Computed properties of CeOAt (P4/nmm)

CeOAt was modelled from LaOAt (P4/nmm; itself a constructed crystal) by replacing La by Ce.

We optimised the atoms and lattice with plane-wave rVV10 in our DFT code, keeping the symmetry. We then ran the hybrid r2SCAN0 (our DFT code) on the result. For comparison we relaxed it with the hybrid HSE06+D3(BJ) (VASP).

Computing times, on virtual CPUs of a shared AMD EPYC server
Method | k-points | One run
rVV10 (our DFT code) | 6×6×3 | 2.7 min on 2 CPUs
r2SCAN+D3(BJ) (VASP) | 6×6×3 | not given
TASK (VASP) | 6×6×3 | not given
r2SCAN0 (our DFT code) | 4×4×2 | 4.2 min on 2 CPUs
HSE06+D3(BJ) (VASP) | 4×4×2 | not given
One run is the wall time to compute the 6-atom cell from scratch, at fixed geometry with those k-points, plus any analysis of its bands, orbitals and charges, which differs between methods. Semilocal runs correct the energies, forces and stresses of HSE06+D3(BJ) (VASP) for a coarse k-mesh, and a single run's time leaves them out.

Spin-orbit coupling splits the 6p bands of At by 2 eV or more, so the gaps, masses and densities of states of a method without it are rough. rVV10: Without U the 4f levels lie too near the Fermi level. HSE06+D3(BJ): An open 4f shell can settle in one of several states. r2SCAN0: An open 4f shell can settle in one of several states, which need not be the lowest. HSE06+D3(BJ) (VASP): In tests on layered crystals, this functional made a layer's own lattice about 1% too small, and put the layers about 3% too close. r2SCAN0 is a global hybrid on r2SCAN. r2SCAN0 typically makes a semiconductor's gap 0.7 eV too wide. The HSE06+D3(BJ) k-mesh is coarse, which can put its gap about 0.1 eV off. Bulk CeOAt was computed with parallel spins. At its relaxed geometry under rVV10, the lower of two antiparallel starts ends within 15 meV per magnetic atom, so the true order is left open. The geometry comes from the rVV10 functional, which tends to make lattice constants too large, by up to about 3%.

Band gap (eV): rVV10 gives 0.00, HSE06+D3(BJ) gives 3.29, r2SCAN0 gives 4.34
Formation energy (eV/atom): rVV10 gives −2.727, HSE06+D3(BJ) gives −3.162
Spin moment per atom (μB): rVV10 gives 0.33, HSE06+D3(BJ) gives 0.33, r2SCAN0 gives 0.33
Volume per atom (Å³): rVV10 gives 27.36, HSE06+D3(BJ) gives 25.45

It has no band gap in rVV10.

The crystal is tetragonal (P4/nmm). Its primitive cell in fractional coordinates:
a, b, c = 4.142, 4.142, 9.566 Å; α, β, γ = 90°, 90°, 90°
O 0 0 0
O 0.5 0.5 0
Ce 0.5 0 0.1245
Ce 0 0.5 0.8755
At 0.5 0 0.6653
At 0 0.5 0.3347